Relaxed crystal structures

CaIr2SiAs (P4/nmm), relaxed in r2SCAN:
{"group": "P4/nmm", "origin": 2, "cell": {"a": 4.252, "c": 9.598}, "sites": [["Ca", "2c", 0.25, 0.25, 0.254], ["Ir", "2a", 0.75, 0.25, 0], ["Ir", "2c", 0.25, 0.25, 0.6276], ["Si", "2c", 0.25, 0.25, 0.8745], ["As", "2b", 0.75, 0.25, 0.5]]}

KIrPtSiAs (Imm2), relaxed in r2SCAN:
{"group": "Imm2", "cell": {"a": 3.986, "b": 4.003, "c": 13.563}, "sites": [["K", "2a", 0, 0, 0.007], ["Ir", "2b", 0, 0.5, 0.2541], ["Pt", "2b", 0, 0.5, 0.7516], ["As", "2a", 0, 0, 0.3615], ["Si", "2a", 0, 0, 0.6569]]}

CsIrPtSiAs (Imm2), relaxed in r2SCAN:
{"group": "Imm2", "cell": {"a": 4.007, "b": 4.012, "c": 15.076}, "sites": [["Cs", "2a", 0, 0, 0], ["Ir", "2b", 0, 0.5, 0.2477], ["Pt", "2b", 0, 0.5, 0.7462], ["As", "2a", 0, 0, 0.3431], ["Si", "2a", 0, 0, 0.6609]]}

CsIrPtSiAs (C2221), relaxed in r2SCAN:
{"group": "C222_1", "cell": {"a": 5.673, "b": 15.095, "c": 5.66}, "sites": [["Cs", "4b", 0, 0.7506, 0.25], ["Ir", "4a", 0.2501, 0, 0], ["Pt", "4a", 0.7539, 0, 0], ["Si", "4b", 0, 0.0882, 0.25], ["As", "4b", 0, 0.4053, 0.25]]}

KIrPtGeAs (Imm2), relaxed in r2SCAN:
{"group": "Imm2", "cell": {"a": 4.023, "b": 4.001, "c": 13.677}, "sites": [["K", "2a", 0, 0, 0], ["Ir", "2b", 0, 0.5, 0.2536], ["Pt", "2b", 0, 0.5, 0.7527], ["As", "2a", 0, 0, 0.3571], ["Ge", "2a", 0, 0, 0.6457]]}

K2Ir2Pt2GaAs3 (C2), relaxed in r2SCAN:
{"group": "C2", "cell": {"a": 5.673, "b": 13.622, "c": 5.675, "beta": 90.34}, "sites": [["K", "2a", 0, 0, 0], ["K", "2b", 0, 0.4989, 0.5], ["Ir", "4c", 0.2491, 0.2542, 0.2507], ["Pt", "4c", 0.7465, 0.2533, 0.2463], ["As", "2a", 0, 0.3587, 0], ["As", "2b", 0, 0.8585, 0.5], ["Ga", "2a", 0, 0.6404, 0], ["As", "2b", 0, 0.1507, 0.5]]}

Cs2Ir2Pt2GeSiAs2 (C2), relaxed in PBEsol:
{"group": "C2", "cell": {"a": 5.639, "b": 14.78, "c": 5.638, "beta": 90.11}, "sites": [["Cs", "2a", 0, -0.0003, 0], ["Cs", "2b", 0, 0.5, 0.5], ["Ir", "4c", 0.2507, 0.25, 0.2493], ["Pt", "4c", 0.7498, 0.2486, 0.2498], ["As", "2a", 0, 0.3469, 0], ["As", "2b", 0, 0.8469, 0.5], ["Si", "2a", 0, 0.6601, 0], ["Ge", "2b", 0, 0.1492, 0.5]]}

CsIrPtSiAs (Imm2), relaxed in PBEsol:
{"group": "Imm2", "cell": {"a": 3.972, "b": 3.981, "c": 14.748}, "sites": [["Cs", "2a", 0, 0, 0], ["Ir", "2b", 0, 0.5, 0.2479], ["Pt", "2b", 0, 0.5, 0.7459], ["As", "2a", 0, 0, 0.3462], ["Si", "2a", 0, 0, 0.6573]]}

Rb2Ir2Pt2GeSiAs2 (C2), relaxed in PBEsol:
{"group": "C2", "cell": {"a": 5.638, "b": 14.039, "c": 5.639, "beta": 90.06}, "sites": [["Rb", "2a", 0, -0.0004, 0], ["Rb", "2b", 0, 0.5, 0.5], ["Ir", "4c", 0.2507, 0.2502, 0.2493], ["Pt", "4c", 0.7498, 0.2486, 0.2499], ["As", "2a", 0, 0.3525, 0], ["As", "2b", 0, 0.8525, 0.5], ["Si", "2a", 0, 0.6558, 0], ["Ge", "2b", 0, 0.144, 0.5]]}

Rb4Ir4Pt4Ge3SiAs4 (C2), relaxed in r2SCAN:
{"group": "C2", "cell": {"a": 5.678, "b": 14.347, "c": 11.349, "beta": 90.31}, "sites": [["Rb", "2a", 0, 0, 0], ["Rb", "2b", 0, -0.0028, 0.5], ["Rb", "4c", 0.0014, 0.4987, 0.2479], ["Ir", "4c", 0.2514, 0.2509, 0.1245], ["Ir", "4c", 0.2496, 0.2513, 0.625], ["Pt", "4c", 0.7505, 0.2495, 0.1247], ["Pt", "4c", 0.749, 0.2509, 0.625], ["As", "2a", 0, 0.3504, 0], ["As", "2b", 0, 0.3499, 0.5], ["As", "4c", 0.0013, 0.8502, 0.2503], ["Si", "2a", 0, 0.66, 0], ["Ge", "2b", 0, 0.6485, 0.5], ["Ge", "4c", 0.0013, 0.1486, 0.2509]]}

Rb4Ir4Pt4Ge3SiAs4 (P4mm), relaxed in r2SCAN:
{"group": "P4mm", "cell": {"a": 5.711, "c": 14.258}, "sites": [["Ir", "4d", 0.25, 0.25, 0], ["As", "1a", 0, 0, 0.0966], ["As", "1b", 0.5, 0.5, 0.0967], ["As", "2c", 0.5, 0, 0.9034], ["Rb", "2c", 0.5, 0, 0.2466], ["Si", "1a", 0, 0, 0.406], ["Ge", "1b", 0.5, 0.5, 0.3943], ["Pt", "4d", 0.2495, 0.2495, 0.4969], ["Ge", "2c", 0.5, 0, 0.6011], ["Rb", "1a", 0, 0, 0.7535], ["Rb", "1b", 0.5, 0.5, 0.7538]]}
